Relaxed point defects in Ba4TaN4 (P-1)

Each is one defect in a periodic cell, named by the atoms that it adds and removes. Nearby atoms may have rearranged, and its site needn't be the most stable one. Unless it was free, the lattice is the bulk crystal's, which may come from another functional.

One Ba vacancy (Ba23N24Ta6, charge -2), relaxed in r2SCAN:
53
Lattice="8.7035 6.1709 -0.4397 4.5027 -2.555 -9.45 -6.6512 4.6991 -9.5413" pbc="T T T"
Ba 3.021 4.365 -17.483
N -1.801 2.301 -16.347
Ba 4.231 7.542 -15.941
N 8.201 5.889 -15.619
N 1.619 6.512 -15.413
Ba 6.099 4.159 -15.273
Ba -0.425 4.609 -15.196
N 5.011 6.165 -13.669
Ba -1.577 1.894 -13.503
Ba 8.979 4.703 -13.278
Ba 2.446 5.226 -13.16
N 6.328 3.675 -12.142
N -0.19 4.073 -11.988
Ta 5.76 5.53 -11.966
Ta -0.789 5.934 -11.888
N 0.814 7.079 -11.672
N 7.358 6.642 -11.635
Ba 3.383 8.313 -11.576
N 5.047 0.111 -11.327
Ba 1.181 1.778 -11.047
N 10.905 5.001 -10.873
Ba 7.589 1.195 -10.816
N 4.339 5.586 -10.594
N -2.134 6.094 -10.476
Ba 4.663 2.896 -9.954
Ba -1.926 3.33 -9.79
Ba 8.566 5.26 -9.545
Ba 1.767 5.669 -9.447
N 4.29 9.007 -9.204
N 8.982 2.47 -8.897
N 2.194 2.925 -8.862
Ba 4.275 -0.519 -8.585
Ba 5.387 6.57 -8.279
N 6.068 1.404 -8.074
N 1.247 8.184 -8.063
N -0.698 1.664 -7.851
Ta 2.927 9.211 -7.791
Ta 7.565 2.549 -7.549
Ta 0.782 2.896 -7.479
N -0.009 4.682 -7.37
N 6.974 4.39 -7.316
Ba 4.042 2.862 -6.282
Ba -2.498 3.415 -6.12
Ba 8.531 6.41 -5.985
N 1.516 2.379 -5.732
Ba 6.935 3.823 -4.391
Ba 0.363 4.117 -4.088
N 5.019 1.75 -4.03
N -1.677 2.005 -4.049
Ba 2.485 0.896 -3.246
N 8.503 5.782 -3.03
Ta -0.911 1.412 -2.354
Ba 6.839 4.788 -0.755

One Ta vacancy (Ba24N24Ta5, charge -4, atomic moments summing to 0.3 μB), relaxed in r2SCAN:
53
Lattice="8.7035 6.1709 -0.4397 4.5027 -2.555 -9.45 -6.6512 4.6991 -9.5413" pbc="T T T"
Ba -0.431 3.408 -18.728
N -1.988 2.321 -16.531
Ba 3.918 7.265 -15.874
N 8.322 6.049 -15.671
Ba -0.224 4.886 -15.351
Ba 6.278 4.219 -15.268
N 1.837 6.429 -14.748
N 5.134 6.019 -13.697
Ba -1.638 1.958 -13.622
Ba 9.078 4.875 -13.194
Ba 2.449 4.914 -12.94
N -0.254 4.018 -12.053
N 6.545 3.692 -11.97
Ta 5.802 5.516 -11.939
Ta -0.881 5.862 -11.913
Ta 3.694 -0.933 -11.695
Ba 3.259 8.207 -11.692
N 7.287 6.754 -11.609
N 5.315 0.17 -11.433
N 0.605 7.044 -11.397
Ba 1.091 1.601 -10.823
N 4.31 5.662 -10.659
N -2.372 5.877 -10.62
N 2.316 -0.848 -10.298
Ba -1.979 3.168 -9.961
Ba 4.716 2.502 -9.937
N 9.183 2.169 -9.383
Ba 1.85 5.617 -9.43
N 4.118 9.344 -9.405
Ba 8.061 4.472 -9.265
N 2.181 2.917 -8.837
Ba 5.417 6.733 -8.403
Ba -1.322 7.055 -8.448
N 1.367 8.07 -8.072
N 5.091 1.048 -7.827
N -0.799 1.906 -7.779
Ta 2.906 9.27 -7.843
Ba 2.976 -0.172 -7.656
Ta 0.834 2.938 -7.406
N 0.305 4.775 -7.072
N 6.443 4.803 -7.116
Ba 4.288 3.187 -6.474
Ba -2.432 3.587 -6.118
Ba 8.216 6.486 -5.935
N 1.617 2.198 -5.77
Ba 7.108 3.672 -4.459
N 5.052 1.85 -4.062
Ba 0.509 4.187 -4.143
N -1.628 2.248 -3.908
Ba 2.451 0.886 -3.538
N 8.517 5.963 -2.946
Ba 3.54 3.889 -2.036
Ba 7.077 5.014 -0.676

One N vacancy (Ba24N23Ta6, charge +1), relaxed in r2SCAN:
53
Lattice="8.7035 6.1709 -0.4397 4.5027 -2.555 -9.45 -6.6512 4.6991 -9.5413" pbc="T T T"
Ba -0.358 3.343 -18.821
Ba 3.212 4.355 -17.588
N -1.952 2.394 -16.639
Ba 4.115 7.47 -15.972
N 8.175 6.115 -15.566
N 1.582 6.459 -15.474
Ba 6.13 4.214 -15.261
Ba -0.498 4.564 -15.219
Ba -1.733 1.868 -13.561
N 4.965 6.181 -13.644
Ba 9.014 4.811 -13.299
Ba 2.475 5.239 -13.261
N 6.418 3.744 -12.124
Ta 5.754 5.569 -11.947
Ta -0.931 6.033 -11.828
N 7.31 6.753 -11.664
Ta 3.646 -1 -11.638
N 0.705 7.012 -11.521
Ba 3.332 8.268 -11.472
N 5.19 0.183 -11.325
Ba 7.801 1.429 -11.248
Ba 1.269 1.614 -11.097
N 4.374 5.621 -10.536
N -2.29 5.978 -10.451
N 2.228 -0.922 -10.249
Ba 4.757 2.792 -9.971
Ba -1.9 3.058 -9.788
Ba 8.373 5.165 -9.574
Ba 1.825 5.563 -9.418
N 4.329 9.245 -9.19
N 8.848 2.39 -8.987
N 2.219 2.724 -8.87
Ba 5.319 6.544 -8.218
N 1.345 8.129 -8.125
Ba 3.234 0.037 -7.956
N 5.891 1.22 -7.935
N -0.738 1.597 -7.796
Ta 2.909 9.291 -7.809
Ta 7.44 2.401 -7.603
Ta 0.813 2.78 -7.477
N 6.779 4.225 -7.374
N 0.146 4.606 -7.289
Ba 4.136 3.12 -6.261
Ba -2.484 3.492 -6.111
Ba 8.285 6.42 -5.93
N 1.59 2.158 -5.79
Ba 7.087 3.75 -4.328
Ba 0.405 4.1 -4.165
N 4.994 1.808 -3.989
N -1.626 2.161 -3.883
Ba 2.428 0.844 -3.518
N 8.519 5.9 -2.788
Ba 6.878 4.946 -0.657

One N vacancy (Ba24N23Ta6, charge -1), relaxed in r2SCAN:
53
Lattice="8.7035 6.1709 -0.4397 4.5027 -2.555 -9.45 -6.6512 4.6991 -9.5413" pbc="T T T"
Ba -0.334 3.278 -18.866
Ba 3.19 4.382 -17.616
N -1.992 2.397 -16.705
Ba 4.15 7.454 -15.949
N 8.171 6.114 -15.605
N 1.523 6.428 -15.486
Ba 6.126 4.246 -15.283
Ba -0.554 4.543 -15.13
N 4.958 6.175 -13.597
Ba -1.648 1.86 -13.476
Ba 9.041 4.832 -13.258
Ba 2.404 5.155 -13.198
N 6.432 3.723 -12.106
N -0.219 4.078 -12.081
Ta 5.728 5.539 -11.92
Ta -0.871 5.903 -11.869
Ta 3.679 -0.933 -11.618
N 7.247 6.751 -11.578
N 0.709 7.058 -11.585
Ba 3.343 8.261 -11.521
N 5.221 0.26 -11.303
Ba 7.906 1.431 -11.253
Ba 1.242 1.735 -11.115
N 4.301 5.553 -10.549
N -2.254 5.943 -10.456
N 2.253 -0.874 -10.253
Ba 4.768 2.772 -9.956
Ba -1.832 3.136 -9.851
Ba 8.399 5.214 -9.56
Ba 1.756 5.543 -9.47
N 4.334 9.246 -9.222
N 8.979 2.432 -8.924
N 2.198 2.727 -8.844
Ba 5.29 6.563 -8.279
N 1.392 8.093 -8.176
Ba 3.078 -0.035 -7.828
N -0.767 1.61 -7.76
Ta 2.913 9.295 -7.842
Ta 7.556 2.435 -7.632
N 6.638 4.127 -7.56
Ta 0.798 2.778 -7.454
N 0.147 4.606 -7.284
Ba 4.084 3.22 -6.202
Ba -2.487 3.47 -6.111
Ba 8.238 6.412 -5.916
N 1.579 2.161 -5.762
Ba 7.049 3.718 -4.305
Ba 0.418 4.141 -4.168
N 4.991 1.832 -4.004
N -1.603 2.188 -3.872
Ba 2.444 0.873 -3.51
N 8.606 5.982 -2.737
Ba 6.951 5.011 -0.666

One interstitial Ba atom (Ba25N24Ta6, charge +2, atomic moments summing to 0.7 μB), relaxed in r2SCAN:
55
Lattice="8.7035 6.1709 -0.4397 4.5027 -2.555 -9.45 -6.6512 4.6991 -9.5413" pbc="T T T"
Ba -0.317 3.448 -18.754
Ta 7.399 6.791 -17.225
N -2.141 2.39 -16.816
Ba 4.161 7.43 -15.853
N 1.695 6.235 -15.516
N 8.171 6.34 -15.474
Ba 3.389 4.007 -15.267
Ba -0.478 4.48 -15.229
N 4.921 5.824 -13.787
Ba -1.757 1.952 -13.39
Ba 9.16 4.984 -13.159
Ba 2.234 5.408 -12.67
N -0.217 4.048 -12.101
N 6.553 3.742 -12.014
Ta 5.677 5.479 -12.003
Ta -0.983 5.844 -12.005
Ta 3.689 -0.909 -11.596
N 7.066 6.807 -11.559
N 0.429 7.099 -11.375
Ba 3.267 8.459 -11.364
N 5.249 0.252 -11.302
Ba 1.192 1.83 -11.004
N -2.49 5.839 -10.782
N 4.209 5.504 -10.68
N 2.219 -0.822 -10.26
Ba 4.801 2.707 -9.98
Ba 11.476 2.703 -9.971
Ba -1.863 3.252 -9.813
Ba 8.343 5.09 -9.625
Ba 1.789 5.584 -9.301
N 8.753 2.311 -9.126
N 4.347 9.204 -9.115
Ba -1.185 7.189 -8.926
N 2.236 2.835 -8.788
Ba 5.417 6.584 -8.522
N 1.457 8.052 -8.05
Ba 3.174 0.108 -7.872
N 5.827 1.304 -7.832
N -0.695 1.631 -7.812
Ta 7.496 2.326 -7.586
Ta 0.824 2.825 -7.42
N 6.96 4.176 -7.31
N 0.157 4.668 -7.168
Ba 4.225 3.174 -6.349
Ba -2.531 3.381 -6.18
Ba 8.229 6.427 -5.93
N 1.616 2.18 -5.764
Ba 2.161 6.743 -5.76
Ba 7.048 3.74 -4.305
N 5.038 1.777 -4.192
Ba 0.498 4.06 -4.127
N -1.541 2.217 -3.856
Ba 2.406 0.827 -3.519
N 8.529 5.969 -2.685
Ba 3.398 4.007 -2.043

One interstitial Ba atom (Ba25N24Ta6, charge +3, atomic moments summing to 0.3 μB), loosely relaxed in r2SCAN:
55
Lattice="8.7035 6.1709 -0.4397 4.5027 -2.555 -9.45 -6.6512 4.6991 -9.5413" pbc="T T T"
Ba -0.346 3.475 -18.802
Ta 7.421 6.823 -17.207
N -2.117 2.425 -16.772
Ba 4.174 7.461 -15.865
N 1.702 6.163 -15.547
N 8.191 6.344 -15.464
Ba 3.413 4.119 -15.254
Ba -0.507 4.481 -15.208
N 4.921 5.781 -13.813
Ba -1.758 1.945 -13.385
Ba 9.15 4.96 -13.13
Ba 2.211 5.416 -12.645
N -0.228 4.043 -12.097
N 6.548 3.726 -12.013
Ta 5.673 5.46 -12.014
Ta -0.996 5.834 -11.998
Ta 3.683 -0.908 -11.615
N 7.062 6.785 -11.567
N 0.406 7.1 -11.365
N 5.248 0.248 -11.323
Ba 3.265 8.47 -11.319
Ba 1.19 1.834 -11.011
N -2.485 5.85 -10.752
N 4.209 5.495 -10.687
N 2.221 -0.817 -10.271
Ba 4.789 2.702 -9.988
Ba 11.475 2.732 -9.967
Ba -1.853 3.223 -9.821
Ba 8.339 5.084 -9.62
Ba 1.795 5.569 -9.294
N 8.767 2.301 -9.129
N 4.385 9.281 -9.081
Ba -1.12 7.2 -8.958
N 2.212 2.843 -8.779
Ba 5.425 6.576 -8.518
N 1.492 8.073 -8.065
Ba 3.163 0.13 -7.88
N 5.832 1.275 -7.851
N -0.706 1.609 -7.8
Ta 7.5 2.295 -7.599
Ta 0.79 2.836 -7.42
N 6.973 4.145 -7.301
N 0.067 4.673 -7.192
Ba 4.223 3.168 -6.359
Ba -2.502 3.348 -6.116
Ba 8.265 6.4 -5.925
N 1.598 2.217 -5.762
Ba 2.188 6.744 -5.782
Ba 7.039 3.736 -4.303
N 5.034 1.75 -4.199
Ba 0.489 4.083 -4.13
N -1.554 2.188 -3.88
Ba 2.406 0.832 -3.536
N 8.523 5.973 -2.68
Ba 3.402 4.009 -2.048

One interstitial Ba atom (Ba25N24Ta6, charge +1, atomic moments summing to 0.3 μB), relaxed in r2SCAN:
55
Lattice="8.7035 6.1709 -0.4397 4.5027 -2.555 -9.45 -6.6512 4.6991 -9.5413" pbc="T T T"
Ba -0.316 3.45 -18.751
N -2.13 2.392 -16.802
Ba 4.172 7.421 -15.838
N 1.684 6.267 -15.5
N 8.171 6.295 -15.492
Ba 3.339 3.98 -15.268
Ba -0.476 4.492 -15.206
N 4.926 5.829 -13.783
Ba -1.711 1.956 -13.39
Ba 9.148 4.949 -13.173
Ba 2.237 5.385 -12.689
N 6.55 3.752 -12.006
N -0.267 4.073 -12.035
Ta 5.679 5.492 -11.997
Ta -1.001 5.871 -11.984
Ta 3.689 -0.931 -11.601
N 7.075 6.816 -11.57
N 0.415 7.122 -11.365
Ba 3.273 8.44 -11.359
N 5.234 0.254 -11.304
Ba 1.212 1.831 -11.067
N -2.51 5.883 -10.764
N 4.222 5.522 -10.66
N 2.213 -0.841 -10.272
Ba 4.794 2.723 -9.985
Ba 11.478 2.693 -9.971
Ba -1.849 3.268 -9.8
Ba 8.342 5.12 -9.625
Ba 1.775 5.561 -9.334
N 8.764 2.332 -9.11
N 4.365 9.232 -9.125
Ba -1.17 7.206 -8.905
N 2.231 2.82 -8.81
Ba 5.407 6.606 -8.484
N 1.497 8.056 -8.121
Ba 3.183 0.11 -7.892
N 5.837 1.303 -7.842
N -0.691 1.604 -7.807
Ta 2.915 9.349 -7.79
Ta 7.492 2.341 -7.582
Ta 0.825 2.806 -7.432
N 6.944 4.186 -7.31
N 0.176 4.657 -7.19
Ba 4.22 3.167 -6.337
Ba -2.534 3.385 -6.139
Ba 8.253 6.405 -5.937
N 1.627 2.156 -5.785
Ba 2.107 6.75 -5.789
Ba 7.065 3.732 -4.288
N 5.029 1.789 -4.186
Ba 0.473 4.069 -4.121
N -1.537 2.139 -3.875
Ba 2.405 0.829 -3.525
N 8.55 5.956 -2.665
Ba 3.389 4.017 -2.021

One interstitial Ta atom (Ba24N24Ta7, charge +1, atomic moments summing to 0.8 μB), loosely relaxed in r2SCAN:
55
Lattice="8.7035 6.1709 -0.4397 4.5027 -2.555 -9.45 -6.6512 4.6991 -9.5413" pbc="T T T"
Ba 2.553 3.722 -16.783
N -1.873 2.523 -16.736
Ba 4.025 7.35 -15.832
N 8.008 6.151 -15.596
Ba 5.989 4.33 -15.536
N 1.357 6.643 -15.327
Ba -0.659 4.686 -15.092
N 4.909 6.004 -13.729
Ba -1.805 1.937 -13.507
Ba 8.992 4.775 -13.407
Ba 2.335 5.28 -13.031
N 6.533 3.742 -12.092
N -0.331 4.082 -12.086
Ta 5.702 5.517 -12.021
Ta -0.959 5.88 -11.756
N 7.172 6.789 -11.678
N 5.365 0.221 -11.549
Ba 1.242 1.849 -11.308
N 0.598 7.014 -11.319
Ba 3.151 8.352 -11.169
N 4.259 5.513 -10.664
N 2.3 -0.493 -10.5
Ba 4.873 2.77 -10.019
N -1.789 6.253 -9.998
Ba -1.791 3.096 -9.835
Ba 8.38 5.314 -9.797
Ba 11.456 3.502 -9.594
Ba -4.764 5.916 -9.518
Ta -0.382 7.806 -9.548
Ba 1.806 5.311 -9.337
N 2.133 2.724 -8.943
N 9.346 1.728 -8.672
N -4.213 3.195 -8.607
N 1.4 8.317 -8.637
Ba 5.294 6.462 -8.386
Ba 3.269 0.368 -7.975
N 6.125 1.08 -8.045
N 6.842 4.063 -7.914
Ta 2.952 9.421 -7.863
N -0.733 1.417 -7.837
Ta 7.579 2.28 -7.65
Ta 0.794 2.637 -7.495
N 0.061 4.41 -7.137
Ba 4.266 3.221 -6.156
Ba 8.301 6.091 -6.167
Ba -2.476 3.199 -6.059
N 1.764 1.977 -5.952
Ba 0.658 4.163 -4.306
N -1.512 1.807 -4.121
Ba 7 3.957 -3.84
Ba 2.317 0.778 -3.67
N 4.794 1.999 -3.745
N 8.541 6.019 -2.405
Ta -0.773 1.665 -2.331
Ba 3.413 3.978 -1.885

One interstitial Ta atom (Ba24N24Ta7, charge +3), loosely relaxed in r2SCAN:
55
Lattice="8.7035 6.1709 -0.4397 4.5027 -2.555 -9.45 -6.6512 4.6991 -9.5413" pbc="T T T"
Ba -0.268 3.408 -18.931
N -1.904 2.477 -16.763
Ba 2.599 3.728 -16.826
Ba 4.05 7.298 -15.805
N 8.02 6.137 -15.636
Ba 6.134 4.259 -15.39
N 1.396 6.582 -15.321
Ba -0.61 4.625 -15.092
N 4.915 5.974 -13.73
Ba -1.8 1.903 -13.548
Ba 9.029 4.842 -13.352
Ba 2.364 5.251 -13.041
N 6.541 3.74 -12.147
N -0.435 4.045 -12.107
Ta 5.714 5.505 -12.014
Ta -0.953 5.878 -11.801
Ta 3.736 -0.876 -11.735
N 7.175 6.789 -11.665
N 5.38 0.213 -11.508
N 0.602 6.991 -11.357
Ba 1.249 1.866 -11.274
Ba 3.115 8.349 -11.226
N 4.284 5.481 -10.646
N 2.317 -0.474 -10.431
N -1.834 6.253 -10.091
Ba 4.896 2.759 -10.006
Ba -1.807 3.065 -9.832
Ba 8.394 5.376 -9.752
Ba 11.414 3.503 -9.584
Ta -0.387 7.811 -9.613
Ba 1.829 5.332 -9.342
N 2.173 2.746 -8.886
N 9.331 1.717 -8.702
N -4.261 3.183 -8.668
N 1.351 8.27 -8.666
Ba 5.314 6.461 -8.399
Ba 3.291 0.365 -7.953
N 6.095 1.109 -8.003
Ta 2.922 9.385 -7.904
N -0.737 1.48 -7.836
N 6.91 4.084 -7.831
Ta 7.59 2.273 -7.631
Ta 0.803 2.678 -7.472
N 0.13 4.481 -7.133
Ba 4.232 3.192 -6.18
Ba -2.525 3.216 -6.082
Ba 8.268 6.192 -6.098
N 1.715 1.979 -5.904
Ba 0.51 4.139 -4.287
N -1.517 1.951 -4.056
Ba 7.004 3.879 -3.96
N 4.818 2.007 -3.804
Ba 2.342 0.806 -3.658
N 8.506 6.005 -2.44
Ba 3.385 3.992 -1.943

One interstitial Ta atom (Ba24N24Ta7, charge +5), loosely relaxed in r2SCAN:
55
Lattice="8.7035 6.1709 -0.4397 4.5027 -2.555 -9.45 -6.6512 4.6991 -9.5413" pbc="T T T"
Ba -0.511 3.108 -18.832
N -1.957 2.153 -16.505
Ta 4.828 4.303 -15.885
Ba 3.97 7.519 -15.941
N 8.359 5.899 -15.626
N 1.462 6.788 -15.362
Ba -0.331 4.614 -15.232
N 5.076 5.133 -14.138
Ba -1.534 1.924 -13.611
Ba 4.832 1.672 -13.52
Ba 2.336 5.148 -13.249
Ba 9.292 5.126 -12.992
Ta 5.757 5.305 -12.222
N 6.725 3.66 -11.978
N -0.053 4.079 -12.04
Ta -0.973 5.815 -11.929
N 7.066 6.71 -11.789
Ta 3.729 -0.872 -11.575
Ba 3.174 8.327 -11.625
N 0.277 7.221 -11.307
N 5.261 0.279 -11.242
N 4.215 5.404 -11.033
Ba 1.198 1.934 -10.847
N -2.544 5.656 -10.748
N 2.269 -0.775 -10.224
Ba -2.031 3.069 -10.059
Ba 11.447 2.562 -9.979
Ba 4.826 2.743 -9.942
Ba 8.353 5.111 -9.679
Ba 1.767 5.647 -9.578
N 3.989 8.996 -9.268
N 8.784 2.501 -8.943
N 2.311 2.88 -8.68
Ba 5.394 6.555 -8.71
Ba -1.752 7.142 -8.739
Ba 3.214 0.115 -7.893
N -0.718 1.975 -7.851
N 1.087 7.909 -7.864
N 5.864 1.322 -7.818
Ta 2.817 9.053 -7.711
Ta 7.364 2.581 -7.552
N 6.603 4.386 -7.507
Ta 0.893 3.002 -7.36
N 0.519 4.973 -6.921
Ba 4.254 3.051 -6.292
Ba -2.491 3.488 -6.199
Ba 8.18 6.539 -5.999
N 1.581 2.23 -5.754
Ba 2.979 6.07 -5.508
Ba 6.917 3.826 -4.163
N 5.017 1.677 -4.128
N -1.509 2.294 -3.846
Ba 2.4 0.829 -3.533
N 8.574 6.001 -2.611
Ba 3.356 3.932 -1.865

One interstitial Ta atom (Ba24N24Ta7, charge -1), loosely relaxed in r2SCAN:
55
Lattice="8.7035 6.1709 -0.4397 4.5027 -2.555 -9.45 -6.6512 4.6991 -9.5413" pbc="T T T"
Ba -0.372 3.332 -18.881
N -1.787 2.47 -16.584
Ba 4.142 7.969 -16.592
N 1.746 6.227 -15.782
N 8.158 6.083 -15.599
Ba 6.014 4.283 -15.292
Ba -0.362 4.531 -15.1
Ta 3.285 5.93 -14.553
Ba -1.809 1.893 -13.548
Ba 9.01 4.782 -13.391
N 4.875 6.296 -13.438
N 6.325 3.668 -12.236
Ba 2.217 4.501 -12.166
N -0.481 3.994 -12.114
Ta 5.753 5.482 -11.869
Ta -0.96 5.863 -11.847
N 7.322 6.611 -11.618
Ba 3.339 8.135 -11.542
N 5.18 0.219 -11.386
N 0.655 6.87 -11.342
Ba 1.135 1.492 -11.024
N -2.421 5.946 -10.53
N 4.465 5.491 -10.387
N 2.282 -0.976 -10.265
Ba 4.764 2.696 -9.998
Ba -1.818 3.165 -9.814
Ba 8.439 5.133 -9.563
N 8.733 2.374 -9.239
N 4.385 9.232 -9.192
Ba 1.918 5.685 -9.147
N 2.249 2.752 -8.847
Ba -1.246 6.996 -8.292
Ba 5.424 6.615 -8.205
N 1.343 8.292 -8.247
Ba 3.301 0.146 -7.999
N 5.825 1.283 -7.928
N -0.656 1.543 -7.807
Ta 7.445 2.356 -7.757
Ta 2.949 9.337 -7.837
Ta 0.828 2.791 -7.466
N 0.065 4.593 -7.379
N 6.974 4.184 -7.335
Ba 4.227 3.17 -6.236
Ba -2.526 3.546 -6.115
Ba 8.289 6.388 -5.907
N 1.602 2.282 -5.741
Ba 7.364 3.48 -4.32
Ba 0.27 4.175 -4.227
N 5.06 1.891 -4.01
N -1.659 2.127 -3.915
Ba 2.446 0.844 -3.57
N 8.598 5.914 -2.805
Ta -0.839 1.552 -2.231
Ba 3.317 3.911 -2.054
Ba 6.868 4.874 -0.886

One interstitial Ta atom (Ba24N24Ta7, charge -3), loosely relaxed in r2SCAN:
55
Lattice="8.7035 6.1709 -0.4397 4.5027 -2.555 -9.45 -6.6512 4.6991 -9.5413" pbc="T T T"
Ba -0.471 3.359 -18.952
Ba 2.49 3.675 -17.233
Ta 7.584 6.885 -17.214
N -1.759 2.525 -16.544
Ba 4.079 7.316 -15.879
Ba 6.005 4.375 -15.585
N 8.139 6.107 -15.51
N 1.401 6.598 -15.38
Ba -0.553 4.68 -15.087
N 4.953 5.902 -13.718
Ba -1.821 1.923 -13.56
Ba 9.023 4.776 -13.357
Ba 2.404 5.311 -13.029
N -0.32 4.09 -12.083
Ta 5.747 5.509 -11.991
N 6.572 3.731 -11.941
Ta 3.691 -0.844 -11.801
Ta -1.049 5.842 -11.709
N 7.224 6.783 -11.731
N 5.271 0.33 -11.537
Ba 1.218 1.882 -11.295
N 0.451 7.106 -11.12
Ba 3.08 8.407 -11.096
N 2.186 -0.522 -10.567
N 4.292 5.598 -10.639
N -2.593 5.671 -10.564
Ba 4.842 2.785 -10.004
Ba -1.844 3.007 -9.902
Ba 8.357 5.245 -9.763
Ba 11.653 3.567 -9.499
Ta -0.179 7.991 -9.455
Ba 1.839 5.339 -9.279
N 2.128 2.751 -8.919
N 9.296 1.777 -8.797
N -4.136 3.153 -8.567
N 1.556 8.402 -8.538
Ba 5.322 6.506 -8.309
N 6.131 1.103 -8.074
Ba 3.198 0.43 -7.984
N -0.712 1.392 -7.827
N 6.817 4.092 -7.821
Ta 7.589 2.303 -7.673
Ta 0.767 2.65 -7.483
N -0.012 4.406 -7.196
Ba 4.219 3.169 -6.238
Ba 8.372 6.076 -6.103
Ba -2.399 3.319 -6.014
N 1.705 2.007 -5.908
Ba 0.674 4.259 -4.308
N -1.502 1.813 -4.155
Ba 7.016 3.784 -3.952
N 4.956 1.976 -3.793
Ba 2.385 0.812 -3.553
N 8.605 6.102 -2.412
Ba 3.416 3.894 -1.862

One interstitial Ta atom (Ba24N24Ta7, charge +2, atomic moments summing to 0.3 μB), loosely relaxed in r2SCAN:
55
Lattice="8.7035 6.1709 -0.4397 4.5027 -2.555 -9.45 -6.6512 4.6991 -9.5413" pbc="T T T"
Ba -0.271 3.367 -18.953
Ba 2.566 3.723 -16.796
N -1.861 2.505 -16.723
Ba 4.039 7.347 -15.834
N 8.018 6.14 -15.591
Ba 6.069 4.299 -15.449
N 1.381 6.627 -15.322
Ba -0.622 4.655 -15.092
N 4.916 5.971 -13.732
Ba -1.82 1.943 -13.492
Ba 8.992 4.822 -13.378
Ba 2.344 5.287 -13.014
N 6.546 3.734 -12.106
N -0.331 4.09 -12.092
Ta 5.708 5.503 -12.015
Ta -0.953 5.889 -11.778
N 7.17 6.784 -11.673
N 5.355 0.208 -11.524
Ba 1.24 1.859 -11.289
N 0.586 7.035 -11.35
Ba 3.161 8.366 -11.201
N 4.264 5.494 -10.659
N 2.283 -0.497 -10.489
Ba 4.887 2.768 -10.004
N -1.783 6.269 -10.021
Ba -1.798 3.092 -9.849
Ba 8.385 5.316 -9.769
Ba 11.479 3.508 -9.569
Ta -0.387 7.824 -9.575
Ba 1.796 5.334 -9.356
N 2.155 2.754 -8.933
N 9.34 1.733 -8.69
N -4.225 3.188 -8.603
N 1.375 8.297 -8.635
Ba 5.311 6.464 -8.404
Ba 3.259 0.365 -7.991
N 6.123 1.086 -8.025
N -0.729 1.442 -7.854
N 6.85 4.069 -7.867
Ta 2.945 9.402 -7.858
Ta 7.585 2.283 -7.64
Ta 0.796 2.662 -7.503
N 0.079 4.447 -7.142
Ba 4.239 3.163 -6.164
Ba 8.308 6.113 -6.178
Ba -2.483 3.188 -6.069
N 1.742 1.992 -5.952
Ba 0.589 4.142 -4.3
N -1.523 1.83 -4.108
Ba 6.996 3.926 -3.915
N 4.802 2.003 -3.775
Ba 2.303 0.779 -3.671
N 8.515 6.009 -2.407
Ta -0.786 1.658 -2.318
Ba 3.377 3.978 -1.916

One interstitial Ta atom (Ba24N24Ta7, charge +4, atomic moments summing to 0.3 μB), loosely relaxed in r2SCAN:
55
Lattice="8.7035 6.1709 -0.4397 4.5027 -2.555 -9.45 -6.6512 4.6991 -9.5413" pbc="T T T"
Ba -0.474 3.122 -18.828
N -1.996 2.156 -16.53
Ta 4.792 4.246 -15.892
Ba 3.982 7.507 -15.895
N 8.382 5.971 -15.621
N 1.445 6.858 -15.319
Ba -0.299 4.646 -15.235
N 5.08 5.01 -14.122
Ba -1.495 1.931 -13.614
Ba 4.94 1.666 -13.521
Ba 2.362 5.119 -13.253
Ba 9.303 5.034 -12.966
Ta 5.771 5.324 -12.218
N -0.06 4.098 -11.988
N 6.69 3.683 -11.866
Ta -1.001 5.817 -11.926
N 7.133 6.699 -11.842
Ta 3.731 -0.884 -11.569
Ba 3.164 8.325 -11.617
Ba 7.855 1.414 -11.258
N 0.18 7.258 -11.254
N 5.252 0.283 -11.214
Ba 1.289 1.921 -11.033
N 4.227 5.49 -11.033
N -2.568 5.64 -10.758
N 2.262 -0.803 -10.228
Ba -1.994 3.051 -10.077
Ba 11.452 2.608 -9.941
Ba 4.827 2.789 -9.925
Ba 8.352 5.16 -9.663
Ba 1.722 5.603 -9.601
N 3.985 9.022 -9.283
N 8.826 2.57 -8.862
N 2.246 2.862 -8.781
Ba -1.728 7.187 -8.761
Ba 5.393 6.61 -8.677
Ba 3.181 0.118 -7.878
N 5.901 1.338 -7.825
N -0.77 1.914 -7.84
N 1.161 7.85 -7.822
Ta 2.832 9.068 -7.717
Ta 7.36 2.631 -7.523
N 6.538 4.412 -7.508
Ta 0.858 2.947 -7.421
N 0.431 4.902 -6.954
Ba 4.223 3.045 -6.254
Ba -2.446 3.538 -6.136
Ba 8.17 6.488 -6.014
N 1.594 2.124 -5.863
Ba 3.014 6.152 -5.651
N 4.987 1.641 -4.137
Ba 6.875 3.833 -4.13
N -1.481 2.255 -3.844
Ba 2.385 0.796 -3.553
N 8.582 5.99 -2.619
